Relaxed crystal structures

CsMgBi (P4/nmm), relaxed in r2SCAN:
{"group": "P4/nmm", "origin": 2, "cell": {"a": 5.035, "c": 9.157}, "sites": [["Mg", "2a", 0.75, 0.25, 0], ["Bi", "2c", 0.25, 0.25, 0.181], ["Cs", "2c", 0.25, 0.25, 0.6479]]}

CsMgAs (P4/nmm), relaxed in r2SCAN:
{"group": "P4/nmm", "origin": 2, "cell": {"a": 4.637, "c": 8.676}, "sites": [["Mg", "2a", 0.75, 0.25, 0], ["As", "2c", 0.25, 0.25, 0.1658], ["Cs", "2c", 0.25, 0.25, 0.6449]]}

CsMgSb (P4/nmm), relaxed in r2SCANh:
{"group": "P4/nmm", "origin": 2, "cell": {"a": 4.945, "c": 8.967}, "sites": [["Mg", "2a", 0.75, 0.25, 0], ["Sb", "2c", 0.25, 0.25, 0.176], ["Cs", "2c", 0.25, 0.25, 0.6452]]}

FrMgSb (P4/nmm), relaxed in r2SCAN:
{"group": "P4/nmm", "origin": 2, "cell": {"a": 4.953, "c": 9.286}, "sites": [["Mg", "2a", 0.75, 0.25, 0], ["Sb", "2c", 0.25, 0.25, 0.1707], ["Fr", "2c", 0.25, 0.25, 0.6445]]}

FrMgSb (P63/mmc), relaxed in r2SCAN:
{"group": "P6_3/mmc", "cell": {"a": 4.859, "c": 12.48}, "sites": [["Fr", "2a", 0, 0, 0], ["Mg", "2c", "1/3", "2/3", 0.25], ["Sb", "2d", "1/3", "2/3", 0.75]]}

FrMgSb (Pnma), relaxed in r2SCAN:
{"group": "Pnma", "cell": {"a": 9.257, "b": 4.891, "c": 12.052}, "sites": [["Fr", "4c", 0.0117, 0.25, 0.6806], ["Mg", "4c", 0.0995, 0.25, 0.0096], ["Sb", "4c", 0.3019, 0.25, 0.4272]]}
